Relaxed crystal structures

Bi2Se3 (P-3m1), relaxed in r2SCAN+rVV10:
{"group": "P-3m1", "cell": {"a": 4.137, "c": 9.975}, "sites": [["Bi", "2d", "1/3", "2/3", 0.1941], ["Se", "1a", 0, 0, 0], ["Se", "2d", "1/3", "2/3", 0.65]]}

Sn2SeI2 (P-3m1), relaxed in r2SCAN+rVV10:
{"group": "P-3m1", "cell": {"a": 4.357, "c": 10.575}, "sites": [["Sn", "2d", "1/3", "2/3", 0.1579], ["Se", "1a", 0, 0, 0], ["I", "2d", "1/3", "2/3", 0.6592]]}

Pb2SeI2 (P-3m1), relaxed in r2SCAN+rVV10:
{"group": "P-3m1", "cell": {"a": 4.442, "c": 10.708}, "sites": [["Pb", "2d", "1/3", "2/3", 0.1611], ["Se", "1a", 0, 0, 0], ["I", "2d", "1/3", "2/3", 0.6565]]}

Pb2SBr2 (P-3m1), relaxed in r2SCAN+rVV10:
{"group": "P-3m1", "cell": {"a": 4.287, "c": 9.836}, "sites": [["Pb", "2d", "1/3", "2/3", 0.1715], ["S", "1a", 0, 0, 0], ["Br", "2d", "1/3", "2/3", 0.6517]]}

Bi2SeS2 (P-3m1), relaxed in r2SCAN+rVV10:
{"group": "P-3m1", "cell": {"a": 4.067, "c": 9.61}, "sites": [["Bi", "2d", "1/3", "2/3", 0.2052], ["Se", "1a", 0, 0, 0], ["S", "2d", "1/3", "2/3", 0.6495]]}

Sn2TeBr2 (P-3m1), relaxed in r2SCAN+rVV10:
{"group": "P-3m1", "cell": {"a": 4.4, "c": 9.868}, "sites": [["Sn", "2d", "1/3", "2/3", 0.1918], ["Te", "1a", 0, 0, 0], ["Br", "2d", "1/3", "2/3", 0.6467]]}

Pb2SeBr2 (Pnma), relaxed in r2SCAN+rVV10:
{"group": "Pnma", "cell": {"a": 11.992, "b": 4.29, "c": 11.806}, "sites": [["Pb", "4c", 0.4918, 0.25, 0.1937], ["Pb", "4c", 0.6618, 0.75, 0.4934], ["Br", "4c", 0.619, 0.75, 0.058], ["Br", "4c", 0.7204, 0.25, 0.3013], ["Se", "4c", 0.4535, 0.75, 0.3706]]}

Pb2SeBr2 (Pnma), relaxed in r2SCAN+rVV10:
{"group": "Pnma", "cell": {"a": 8.081, "b": 4.263, "c": 17.712}, "sites": [["Pb", "4c", 0.7419, 0.25, 0.5386], ["Pb", "4c", 0.1676, 0.25, 0.1824], ["Br", "4c", 0.0024, 0.25, 0.3927], ["Se", "4c", 0.8761, 0.25, 0.9345], ["Br", "4c", 0.1507, 0.25, 0.7792]]}
